Relaxed structures: amorphous SiO2/HfO2 with an oxide layer of 50% Te and 50% V

Each slab has the added oxide between SiO2 below and HfO2 above. Learned potentials melted, quenched and relaxed it. DFT then relaxed only its middle, for up to 12 steps.

A slab (Hf24O114Si24Te4V4), relaxed in r2SCAN:
170
Lattice="10.5 0 0 0 10.5 0 0 0 30" pbc="T T F"
O 4.412 6.795 5.316
O 7.144 5.593 5.417
O 6.762 8.245 5.455
O 9.366 8.758 5.464
O 7.743 0.365 5.65
O 1.712 7.989 5.646
Si 6.051 6.814 5.831
O 9.973 4.476 5.898
O 1.966 5.513 5.852
Si 2.872 6.86 6.037
Si 7.913 9.271 6.045
O 7.751 3.126 6.195
Si 8.308 4.665 6.221
O 5.55 1.588 6.325
Si 0.274 8.526 6.284
Si 7.18 1.645 6.525
Si 0.908 4.649 6.758
O 0.64 10.018 6.775
O 3.124 0.401 6.876
O 1.903 3.441 7.281
Si 4.538 0.977 7.443
O 5.881 6.712 7.443
O 10.245 7.582 7.484
O 8.402 5.485 7.618
O 3.268 7.054 7.614
Si 1.796 0.036 7.746
O 7.734 9.245 7.693
O 4.245 4.676 7.819
O 7.498 1.3 8.103
O 0.429 5.288 8.19
Si 4.544 6.226 8.201
Si 3.195 3.532 8.293
Si 9.655 6.299 8.269
O 5.365 10.351 8.294
O 4.045 2.17 8.401
O 1.057 1.199 8.641
Si 6.973 10.341 8.652
O 2.264 9.379 8.792
O 4.798 6.463 9.749
O 2.792 3.912 9.808
O 9.201 6.582 9.787
Si 0.47 1.174 10.159
O 7.282 10.176 10.194
O 9.451 1.721 10.257
Si 1.948 9.318 10.364
O 0.542 10.1 10.634
O 2.114 7.844 10.981
O 1.427 2.077 11.111
Si 2.113 3.547 11.212
Si 8.483 6.72 11.238
Si 5.455 6.844 11.162
O 3.012 10.264 11.196
O 6.938 6.113 11.267
O 5.751 8.426 11.312
O 0.907 4.617 11.393
Si 7.119 9.29 11.537
O 8.392 8.287 11.573
O 7.021 2.198 11.814
Te 8.714 2.722 11.755
O 4.184 6.569 12.168
O 9.441 5.988 12.344
O 3.18 3.629 12.449
Si 2.763 7.314 12.401
Si 0.409 5.378 12.74
O 7.043 10.118 12.893
V 3.106 10.361 12.919
O 9.547 1.448 12.964
O 4.558 0.576 13.11
O 1.586 6.463 13.1
O 3.036 8.66 13.322
O 1.824 0.747 13.691
O 0.383 4.247 13.888
O 7.142 7.106 13.981
V 0.114 1.092 14.321
O 7.254 4.396 14.324
Te 3.297 3.693 14.425
Hf 6.144 0.322 14.472
O 5.023 2.763 14.478
O 4.186 5.302 14.594
Si 7.833 5.849 14.811
O 10.084 10.264 15.008
O 9.386 5.732 15.096
Si 6.42 3.296 15.215
O 7.135 1.85 15.308
Si 6.47 7.787 15.359
O 10.441 2.382 15.487
O 4.423 10.264 15.495
O 6.926 9.307 15.551
V 10.115 4.152 15.761
O 4.952 7.543 15.811
O 7.155 6.476 16.217
O 6.086 4.052 16.608
O 3.371 4.235 16.741
O 0.858 4.584 16.671
Hf 4.757 5.722 16.654
O 2.378 8.335 16.733
V 3.254 9.793 16.663
O 2.216 0.611 16.816
O 8.759 3.874 16.901
Te 7.749 0.808 18.199
O 3.563 6.276 18.261
O 3.807 9.79 18.339
Hf 2.394 4.277 18.443
Hf 7.474 4.409 18.359
O 8.909 9.396 18.44
O 5.974 5.813 18.481
O 3.658 2.471 18.64
O 8.653 6.213 18.607
O 6.727 2.439 18.738
O 1.067 2.638 18.669
O 6.399 10.087 18.657
O 1.087 6.092 18.75
Hf 2.216 7.807 18.807
O 1.185 9.623 18.828
Hf 2.292 0.957 18.925
Te 7.645 7.887 18.881
O 8.941 1.04 19.713
O 8.922 4.122 19.817
O 3.598 4.457 20.126
Hf 10.129 6.027 20.114
Hf 4.765 6.065 20.111
Hf 10.186 9.607 20.11
Hf 5.011 2.589 20.151
Hf 10.242 2.69 20.19
O 3.677 7.927 20.211
Hf 4.928 9.745 20.166
O 8.866 7.889 20.397
O 3.602 0.741 20.457
O 6.222 7.884 20.501
O 0.853 0.881 20.608
O 6.136 4.348 20.579
O 0.857 7.836 20.562
O 6.096 0.898 20.738
O 0.834 4.377 20.66
O 4.988 2.619 22.28
O 10.242 2.618 22.256
O 4.987 6.119 22.278
O 10.241 6.117 22.256
O 4.987 9.618 22.279
O 10.241 9.617 22.256
O 2.27 2.611 22.465
O 7.515 2.621 22.463
O 2.269 6.113 22.462
O 7.514 6.118 22.464
O 2.27 9.614 22.465
O 7.512 9.619 22.466
Hf 1.156 0.863 22.744
Hf 1.155 4.363 22.741
Hf 1.155 7.864 22.741
Hf 6.4 0.869 22.761
Hf 6.4 4.368 22.762
Hf 6.4 7.867 22.761
Hf 8.992 2.618 23.843
Hf 8.992 6.117 23.843
Hf 8.991 9.617 23.843
Hf 3.735 2.612 23.863
Hf 3.734 6.113 23.86
Hf 3.735 9.612 23.863
O 5.03 0.866 24.235
O 10.283 0.867 24.211
O 5.031 4.366 24.237
O 10.286 4.364 24.211
O 5.031 7.864 24.236
O 10.284 7.868 24.21
O 2.587 0.862 24.284
O 7.844 0.871 24.278
O 2.587 4.363 24.278
O 7.846 4.37 24.279
O 2.587 7.862 24.279
O 7.845 7.867 24.277

A slab (Hf24O114Si24Te4V4), relaxed in r2SCAN:
170
Lattice="10.5 0 0 0 10.5 0 0 0 30" pbc="T T F"
O 4.008 6.889 5.276
O 0.987 2.714 5.414
O 1.86 5.415 5.402
O 1.375 8.033 5.46
O 0.278 0.039 5.606
O 5.607 4.732 5.646
O 6.736 7.254 5.661
O 9.162 8.438 5.814
Si 2.464 6.873 5.872
O 5.872 1.86 5.997
Si 0.933 4.253 6.035
Si 5.41 6.345 5.97
O 9.908 4.815 6.141
Si 0.179 8.973 6.113
Si 1.073 1.298 6.265
O 6.916 9.828 6.259
O 2.594 0.757 6.487
Si 6.163 3.413 6.463
O 7.766 3.491 6.482
Si 7.649 8.38 6.451
Si 6.219 0.589 6.994
Si 8.824 4.387 7.281
O 2.664 7.051 7.492
O 1.383 4.031 7.565
O 5.21 6.527 7.569
O 4.829 0.07 7.69
O 0.377 8.959 7.711
O 0.527 1.597 7.795
Si 3.307 0.58 7.942
O 5.564 3.476 7.964
O 8.032 5.595 7.961
O 7.292 1.156 8.106
O 7.77 8.082 8.062
Si 3.836 6.4 8.419
Si 0.557 3.048 8.544
O 9.531 3.603 8.522
O 3.46 4.846 8.542
O 3.392 2.081 8.564
Si 4.21 3.451 8.828
O 2.446 10.055 8.904
Si 7.899 6.797 9.015
Si 1.094 9.26 9.117
Si 7.292 0.625 9.695
O 9.327 6.753 9.722
O 4.099 7.082 9.847
O 1.255 7.832 9.868
O 1.129 3.268 10.029
O 6.723 6.734 10.133
O 8.306 9.886 10.069
O 0.307 10.229 10.144
O 5.826 0.05 10.164
O 4.684 3.471 10.369
Si 0.048 7.117 10.68
O 7.689 1.758 10.833
Si 5.318 6.978 10.924
Si 9.59 9.777 11.091
O 0.616 5.742 11.264
Si 1.154 4.204 11.361
O 9.911 8.276 11.661
O 5.335 8.413 11.723
Si 5.523 10.045 11.692
Si 4.303 4.169 11.77
O 2.697 4.369 11.85
O 5.019 5.656 11.863
O 9.361 0.311 12.314
O 4.3 0.426 12.314
Si 7.953 1.126 12.334
O 0.252 3.478 12.47
O 6.819 10.475 12.593
O 4.74 3.079 12.905
Si 4.25 1.607 13.464
O 7.924 2.199 13.542
O 2.709 1.818 13.965
Te 0.702 3.997 14.391
O 5.091 1.113 14.744
O 0.219 2.14 14.656
O 9.339 4.461 14.676
O 1.321 10.11 14.683
V 8.153 3.195 14.978
V 1.595 1.072 15.174
O 6.83 3.995 15.261
O 1.022 4.037 16.296
O 2.099 7.651 16.374
O 2.887 1.18 16.531
O 8.501 2.251 16.535
O 5.24 6.494 16.5
Te 6.334 8.038 16.523
O 4.517 8.967 16.458
Hf 4.89 0.638 16.664
Te 9.172 0.419 16.903
O 0.534 0.902 16.938
V 3.483 7.377 17.093
O 6.882 0.365 17.201
O 5.483 2.533 17.257
O 3.274 5.458 17.271
O 7.715 7.002 17.463
Hf 4.944 4.422 17.859
Hf 1.529 4.719 18.064
O 7.088 4.341 18.25
Hf 2.035 1.315 18.445
O 6.118 8.519 18.41
Hf 7.138 2.099 18.501
O 0.231 6.138 18.504
O 4.14 0.374 18.694
O 9.041 0.925 18.706
O 0.625 2.968 18.721
O 3.275 3.3 18.703
O 3.351 7.619 18.757
O 8.999 8.886 18.833
V 7.785 7.719 19.073
O 1.393 10.165 19.309
O 5.317 5.761 19.381
O 5.689 3.093 19.792
O 8.395 3.101 19.928
O 8.451 6.366 19.934
O 6.903 0.658 20.032
O 2.023 5.37 20.097
Hf 5.278 9.92 20.113
Te 7.003 4.617 20.171
Hf 0.244 6.491 20.397
Hf 10.38 2.835 20.528
Hf 8.588 10.086 20.505
O 1.919 1.917 20.57
Hf 3.623 6.535 20.596
O 7.126 8.664 20.554
Hf 3.748 2.834 20.725
O 1.877 7.762 20.941
Hf 1.44 9.631 21.146
O 10.194 4.693 21.227
O 4.487 8.349 21.177
O 10.077 8.565 21.174
O 4.506 1.023 21.254
O 9.966 0.952 21.251
O 4.295 4.683 21.341
O 3.169 2.936 22.884
O 8.419 2.939 22.872
O 3.169 6.435 22.884
O 8.423 6.441 22.869
O 3.165 9.943 22.884
O 8.419 9.95 22.87
O 0.451 2.94 23.075
O 5.697 2.937 23.078
O 0.451 6.437 23.072
O 5.697 6.44 23.07
O 0.448 9.942 23.077
O 5.695 9.94 23.071
Hf 4.58 1.189 23.367
Hf 9.835 1.192 23.357
Hf 4.584 4.688 23.364
Hf 9.836 4.688 23.355
Hf 4.583 8.189 23.364
Hf 9.838 8.189 23.353
Hf 1.921 2.937 24.47
Hf 7.175 2.938 24.46
Hf 1.92 6.435 24.468
Hf 7.173 6.44 24.454
Hf 1.919 9.939 24.47
Hf 7.172 9.94 24.456
O 3.216 1.188 24.845
O 8.468 1.192 24.833
O 3.217 4.684 24.84
O 8.468 4.691 24.826
O 3.218 8.187 24.84
O 8.47 8.192 24.823
O 0.773 1.19 24.891
O 6.027 1.187 24.889
O 0.773 4.689 24.891
O 6.028 4.692 24.885
O 0.775 8.186 24.886
O 6.029 8.191 24.884

A slab (Hf24O114Si24Te4V4), relaxed in r2SCAN:
170
Lattice="10.5 0 0 0 10.5 0 0 0 30" pbc="T T F"
O 7.545 0.778 5.222
O 10.329 0.141 5.338
O 1.851 8.677 5.45
O 4.796 1.503 5.566
O 2.276 0.732 5.716
O 6.737 3.185 5.734
O 2.401 5.958 5.668
O 8.548 8.969 5.946
Si 8.825 0.057 5.951
Si 6.364 1.635 5.979
O 4.416 7.71 5.952
Si 1.202 10.078 6.044
O 6.147 5.694 6.146
Si 2.773 7.508 6.104
O 2.776 3.269 6.226
Si 3.366 1.736 6.333
Si 2.027 4.667 6.636
O 0.393 4.509 6.682
Si 6.69 4.343 6.847
O 9.346 6.672 6.887
Si 5.548 6.995 6.908
Si 8.456 7.984 7.212
O 8.212 4.478 7.39
O 6.854 7.806 7.42
O 8.913 0.657 7.483
Si 9.656 5.201 7.498
O 6.475 1.238 7.562
O 0.888 9.844 7.634
O 2.497 7.604 7.703
O 3.584 1.217 7.849
O 5.593 3.934 7.989
O 2.55 5.073 8.124
O 4.798 6.534 8.268
Si 7.773 1.135 8.545
O 9.142 8.653 8.516
Si 3.217 6.475 8.614
Si 0.05 9.358 8.936
O 5.132 9.708 8.898
O 10.115 5.268 9.045
Si 4.208 0.509 9.163
O 8.219 2.414 9.412
Si 5.231 3.362 9.512
O 7.551 0.008 9.692
O 5.119 1.746 9.774
O 0.292 0.185 9.946
O 0.771 8.218 9.856
O 3.777 3.852 10.03
O 2.943 10.43 10.014
O 2.835 6.645 10.153
Te 6.5 9.021 10.204
O 1.072 3.82 10.35
O 6.423 3.928 10.459
Si 10.364 4.847 10.546
Si 7.815 3.172 10.815
Si 1.656 0.459 10.856
Si 1.521 7.248 10.907
Si 2.508 3.482 10.961
O 9.043 4.172 11.191
O 2.235 1.927 11.292
O 0.421 6.124 11.368
O 5.374 9.874 11.479
O 7.915 8.912 11.726
O 7.559 2.163 12.054
O 2.164 7.869 12.233
O 2.74 4.366 12.313
O 7.066 6.496 12.263
O 1.412 10.286 12.309
V 7.604 7.789 13.012
Si 5.248 9.848 13.124
Si 2.159 9.16 13.217
Si 6.808 2.093 13.495
O 3.68 9.683 13.524
O 5.791 0.819 13.613
O 5.902 3.474 13.588
O 6.064 8.563 13.657
Te 1.848 4.051 14.004
O 9.01 7.285 14.003
O 1.232 5.729 14.451
O 1.357 8.74 14.548
O 7.933 2.088 14.664
O 8.043 9.859 14.708
O 3.583 4.277 14.756
Si 5.209 4.333 14.763
O 5.676 5.869 14.97
Hf 0.081 7.356 15.217
O 1.882 2.543 15.848
O 5.631 3.477 16.136
V 8.045 9.585 16.259
O 6.519 8.477 16.442
V 5.771 6.897 16.467
O 9.355 8.559 16.453
Te 8.299 2.155 16.617
O 9.496 0.68 16.734
O 6.957 0.782 16.954
Te 4.429 2.283 17.005
O 0.203 6.455 16.979
O 10.399 3.832 17.078
V 1.392 3.132 17.349
O 6.895 6.033 17.347
O 4.339 6.744 17.33
O 3.32 3.668 17.613
O 1.205 1.846 18.463
O 5.458 2.313 18.569
Hf 10.305 5.628 18.684
O 8.536 1.863 18.826
O 1.211 9.648 18.761
O 1.53 4.404 18.888
O 8.529 4.463 18.932
O 8.397 9.797 18.896
O 5.217 10.007 18.867
Hf 10.219 0.408 19.016
Hf 3.215 5.745 19.128
Hf 6.769 0.671 19.186
O 5.113 4.965 19.254
Hf 7.024 5.778 19.375
O 8.912 6.909 19.537
O 1.271 6.768 19.601
O 3.582 7.516 19.923
O 6.532 7.504 20.258
Hf 1.676 8.612 20.329
Hf 4.948 8.881 20.422
O 3.314 2.225 20.453
Hf 1.521 3.06 20.521
Hf 8.62 3.151 20.481
Hf 4.988 3.284 20.48
Hf 8.369 8.558 20.475
O 10.348 1.815 20.595
O 6.714 2.095 20.661
O 10.227 9.55 20.834
O 10.291 4.436 20.901
O 3.196 4.717 20.91
O 6.922 4.579 20.996
O 3.218 9.802 21
O 6.81 9.934 20.957
O 1.521 3.398 22.597
O 5.022 3.397 22.594
O 8.525 3.399 22.592
O 1.514 8.649 22.589
O 5.023 8.647 22.589
O 8.533 8.649 22.589
O 1.521 0.676 22.784
O 5.023 0.673 22.785
O 8.524 0.676 22.781
O 1.52 5.923 22.785
O 5.021 5.922 22.786
O 8.522 5.925 22.781
Hf 3.269 4.808 23.079
Hf 6.772 4.809 23.076
Hf 10.27 4.806 23.077
Hf 3.27 10.062 23.073
Hf 6.775 10.06 23.071
Hf 10.273 10.057 23.075
Hf 1.521 2.142 24.179
Hf 5.023 2.144 24.176
Hf 8.524 2.143 24.174
Hf 1.519 7.396 24.173
Hf 5.022 7.395 24.173
Hf 8.524 7.395 24.172
O 6.774 3.437 24.547
O 3.268 8.688 24.541
O 6.775 8.687 24.541
O 3.272 0.996 24.6
O 6.773 0.995 24.599
O 10.272 0.992 24.602
O 3.272 3.438 24.552
O 10.268 3.435 24.551
O 3.27 6.248 24.601
O 6.772 6.247 24.6
O 10.269 6.243 24.601
O 10.273 8.686 24.552

A slab (Hf24O114Si24Te4V4), relaxed in r2SCAN:
170
Lattice="10.5 0 0 0 10.5 0 0 0 30" pbc="T T F"
O 6.318 6.711 5.243
O 3.939 5.173 5.266
O 8.316 8.392 5.422
O 1.421 1.264 5.497
O 9.181 1.003 5.563
O 1.202 4.577 5.562
O 3.978 0.631 5.698
O 5.67 9.144 5.73
O 0.269 9.429 5.698
O 8.992 4.563 5.76
O 10.44 6.802 5.769
O 6.534 1.057 5.922
Si 5.37 5.598 5.935
Si 6.825 8.054 6.005
Si 0.126 0.5 6.081
O 6.305 4.277 6.091
Si 9.786 8.22 6.128
Si 2.709 4.539 6.154
Si 10.389 5.257 6.242
Si 5.329 0.082 6.372
Si 2.78 1.459 6.366
O 3.137 3.019 6.451
Si 7.97 1.132 6.645
Si 7.769 4.099 6.75
O 8.038 2.604 7.28
O 4.993 6.322 7.336
O 2.613 5.385 7.538
O 7.034 8.044 7.634
O 0.086 0.824 7.693
O 9.595 8.329 7.744
O 8.042 10.459 7.757
O 2.591 0.856 7.867
O 10.423 5.112 7.877
O 5.168 0.045 7.995
O 7.86 4.992 8.099
Si 8.206 8.943 8.322
Si 3.793 6.082 8.379
Si 1.27 0.757 8.794
Si 9.235 4.966 8.969
O 3.326 7.429 9.136
O 4.416 5.06 9.458
Si 5.207 0.254 9.639
O 1.303 9.857 9.581
O 1.076 1.948 9.841
O 9.26 3.617 9.898
O 8.249 8.766 9.897
O 6.745 0.548 10.089
O 9.177 6.162 10.056
O 4.761 9.323 10.258
O 4.391 1.485 10.436
Si 3.823 8.04 10.573
O 6.712 5.652 10.833
Si 5.125 5.372 10.877
Si 1.314 9.485 11.163
Si 8.19 6.007 11.351
O 4.515 6.807 11.38
Si 8.928 8.735 11.361
Si 1.207 1.952 11.457
Si 9.047 3.303 11.488
O 0.02 8.581 11.466
O 2.597 8.577 11.469
Si 7.377 0.696 11.576
O 4.898 3.964 11.628
Si 4.111 2.556 11.687
O 7.85 2.233 11.753
O 2.52 2.812 11.786
O 8.622 10.222 11.912
O 1.337 0.406 11.967
O 10.414 2.675 12.087
O 8.274 7.439 12.124
O 8.698 4.723 12.218
O 6.229 0.132 12.585
O 4.49 2.018 13.183
V 5.387 0.755 13.989
O 3.798 5.341 14.023
O 3.419 7.928 14.446
O 4.404 10.156 14.776
O 6.54 1.168 15.099
V 3.489 6.369 15.183
O 9.565 6.313 15.296
Te 7.761 6.769 15.378
O 1.473 9.558 15.375
O 7.751 8.856 15.461
V 2.979 9.188 15.748
O 1.825 5.994 15.767
O 7.055 4.701 15.961
O 4.944 6.323 16.276
Te 6.866 10.021 16.672
Te 1.586 1.549 16.809
Te 0.344 5.732 16.908
O 3.094 0.389 16.982
O 3.054 8.074 17.021
O 8.345 0.509 17.145
V 5.863 5.023 17.105
O 2.234 3.25 17.164
O 4.816 3.764 17.222
O 7.552 6.911 17.232
O 10.358 7.372 17.631
O 1.354 1.258 18.645
O 1.742 5.699 18.558
O 7.143 9.23 18.586
O 6.735 4.965 18.723
Hf 3.264 3.942 18.886
O 4.31 5.72 18.931
Hf 8.633 7.498 18.914
O 7.016 2.143 19.022
O 1.897 9.105 19.049
O 4.44 9.097 19.033
O 4.064 2.05 19.142
O 9.55 2.211 19.07
O 9.402 5.458 19.09
Hf 3.082 7.433 19.145
O 9.59 9.262 19.132
Hf 8.392 0.475 19.271
Hf 3.146 0.206 19.356
Hf 8.257 3.757 19.51
O 1.683 3.742 20.206
O 6.993 7.261 20.266
Hf 0.496 5.571 20.426
Hf 5.861 9.022 20.442
Hf 0.524 2.049 20.497
Hf 5.662 2.084 20.498
Hf 5.728 5.59 20.482
Hf 0.55 9.091 20.521
O 6.945 0.258 20.681
O 1.733 7.214 20.658
O 4.412 3.906 20.815
O 9.725 7.331 20.846
O 1.766 0.389 20.863
O 4.464 7.338 20.92
O 4.472 0.298 20.961
O 9.699 0.411 20.957
O 9.743 3.829 21.015
O 6.951 3.865 20.983
O 0.349 2.081 22.603
O 5.6 2.081 22.605
O 0.35 5.59 22.601
O 5.6 5.586 22.605
O 0.351 9.088 22.602
O 5.6 9.087 22.605
O 3.072 2.091 22.799
O 8.322 2.092 22.798
O 3.073 5.59 22.799
O 8.321 5.59 22.797
O 3.072 9.089 22.798
O 8.324 9.089 22.798
Hf 4.188 0.34 23.088
Hf 9.438 0.34 23.086
Hf 4.187 3.841 23.091
Hf 9.435 3.842 23.088
Hf 4.187 7.341 23.088
Hf 9.438 7.34 23.086
Hf 1.602 2.087 24.187
Hf 6.852 2.088 24.189
Hf 1.601 5.589 24.187
Hf 6.852 5.589 24.189
Hf 1.602 9.089 24.187
Hf 6.854 9.088 24.188
O 0.308 0.34 24.559
O 2.749 0.339 24.611
O 5.559 0.341 24.561
O 8 0.339 24.611
O 0.309 3.841 24.557
O 2.749 3.839 24.615
O 5.559 3.839 24.562
O 8 3.841 24.615
O 0.308 7.341 24.559
O 2.749 7.339 24.613
O 5.559 7.343 24.561
O 8.001 7.338 24.613

A slab (Hf24O114Si24Te4V4), relaxed in r2SCAN:
170
Lattice="10.5 0 0 0 10.5 0 0 0 30" pbc="T T F"
O 1.486 5.811 5.164
O 2.027 2.975 5.42
O 1.448 0.438 5.458
O 0.643 8.482 5.521
O 9.312 0.175 5.839
O 3.98 1.221 5.835
O 10.128 4.132 5.917
Si 1.259 4.335 5.877
O 6.756 0.891 6.001
Si 1.515 7.2 6.073
O 5.111 9.277 6.082
Si 0.287 9.986 6.08
Si 2.407 1.551 6.154
O 3.102 7.544 6.287
Si 5.26 0.381 6.406
Si 8.188 0.898 6.813
Si 4.492 8.036 6.965
O 8.543 2.497 7.14
O 7.865 5.227 7.094
Si 9.067 4.085 7.172
O 5.612 6.841 7.16
O 1.867 4.511 7.38
O 0.76 6.857 7.479
O 0.387 9.993 7.703
O 2.063 1.444 7.784
O 5.217 0.581 8.007
Si 6.961 6.324 7.959
O 8.077 10.421 8.158
Si 0.943 5.465 8.3
O 10.018 4.666 8.423
O 7.754 7.709 8.392
O 4.125 8.691 8.422
Si 0.948 0.635 8.704
Si 7.865 9.162 9.128
Si 4.861 9.972 9.115
O 6.378 5.49 9.215
O 10.38 1.618 9.584
O 6.335 9.432 9.645
O 1.747 5.456 9.685
O 1.333 10.119 9.919
O 9.187 9.159 10.124
O 0.774 7.54 10.284
O 4.101 0.065 10.372
Si 0.286 9.014 10.58
Si 6.318 5.575 10.811
Si 9.8 1.871 11.133
Si 1.484 6.229 11.102
O 3.609 2.506 11.179
O 6.011 7.111 11.24
O 7.808 5.231 11.318
O 8.281 1.246 11.415
O 5.112 4.657 11.381
O 9.634 3.438 11.492
Si 4.064 1.019 11.665
O 0.038 5.817 11.846
Si 3.748 3.938 11.919
O 2.469 4.913 11.943
O 2.529 7.343 11.943
Si 9.216 4.902 12.017
O 7.004 9.534 12.061
O 0.382 1.366 12.246
O 0.513 9.335 12.173
O 5.602 1.159 12.305
Si 7.16 0.591 12.419
Si 6.377 8.131 12.43
O 2.871 0.393 12.59
Si 1.263 0.125 12.851
O 4.939 8.347 13.214
O 7.605 7.472 13.283
Te 3.618 6.957 13.432
O 3.972 3.509 13.504
O 8.925 5.096 13.654
O 7.745 0.653 13.95
O 6.253 5.297 13.874
Te 0.53 4.881 14.513
V 7.439 6.196 14.462
O 1.093 10.338 14.452
O 2.575 7.922 14.618
O 1.869 2.207 14.7
Si 3.078 3.273 14.845
O 2.413 4.697 15.267
O 9.497 8.993 15.437
V 8.592 10.452 15.42
O 0.16 6.513 15.487
Te 5.969 3.249 15.634
O 6.593 7.197 15.627
Hf 1.003 8.534 15.715
O 10.146 3.943 15.815
O 4.183 2.616 15.884
V 1.039 1.241 16.041
O 9.799 1.173 16.037
O 5.237 4.887 16.378
O 7.864 5.274 16.367
O 7.489 10.265 16.53
O 1.576 10.268 16.878
O 6.738 2.459 17.097
O 1.436 2.308 17.256
Hf 9.835 5.43 17.308
Te 6.389 6.086 17.362
O 1.566 7.905 17.526
O 1.165 5.033 17.854
O 9.351 7.063 18.38
O 8.994 4.103 18.655
O 6.359 4.628 18.742
O 5.631 0.533 18.8
O 3.562 4.575 18.879
O 3.675 7.924 18.878
Hf 2.11 9.465 18.928
O 2.849 1.004 19.022
Hf 7.314 2.841 19.016
O 6.606 8.504 18.967
O 8.153 0.9 19.074
Hf 2.082 3.102 19.114
Hf 2.248 6.307 19.054
V 6.833 10.037 19.528
O 0.273 9.962 19.584
O 0.405 2.408 20.011
O 1.135 7.664 20.066
O 1.251 4.79 20.229
Hf 9.689 7.902 20.166
O 5.773 2.705 20.324
Hf 9.666 0.891 20.399
Hf 4.362 1.013 20.378
Hf 4.872 4.627 20.418
Hf 9.874 4.349 20.492
Hf 4.868 7.921 20.499
O 5.935 6.303 20.619
O 8.487 9.589 20.814
O 3.263 9.687 20.8
O 3.259 2.758 20.855
O 8.499 2.753 20.877
O 8.956 6.151 20.881
O 3.422 6.259 20.876
O 5.847 9.866 20.954
O 4.48 0.947 22.539
O 9.727 0.957 22.527
O 4.484 4.45 22.537
O 9.729 4.454 22.531
O 4.484 7.942 22.542
O 9.731 7.951 22.532
O 1.953 0.942 22.723
O 7.199 0.957 22.731
O 1.954 4.442 22.725
O 7.202 4.459 22.736
O 1.957 7.941 22.73
O 7.202 7.954 22.735
Hf 3.07 2.694 23.017
Hf 8.315 2.707 23.016
Hf 3.072 6.19 23.02
Hf 8.317 6.206 23.02
Hf 3.07 9.693 23.022
Hf 8.315 9.706 23.014
Hf 0.48 0.945 24.111
Hf 5.731 0.952 24.125
Hf 0.481 4.443 24.115
Hf 5.731 4.452 24.127
Hf 0.482 7.943 24.116
Hf 5.733 7.95 24.129
O 1.629 2.691 24.538
O 4.437 2.702 24.494
O 6.88 2.704 24.547
O 9.687 2.702 24.488
O 1.626 6.19 24.539
O 4.434 6.194 24.502
O 9.685 6.2 24.493
O 1.625 9.692 24.539
O 4.434 9.699 24.501
O 6.877 9.704 24.544
O 9.684 9.706 24.485
O 6.879 6.206 24.553
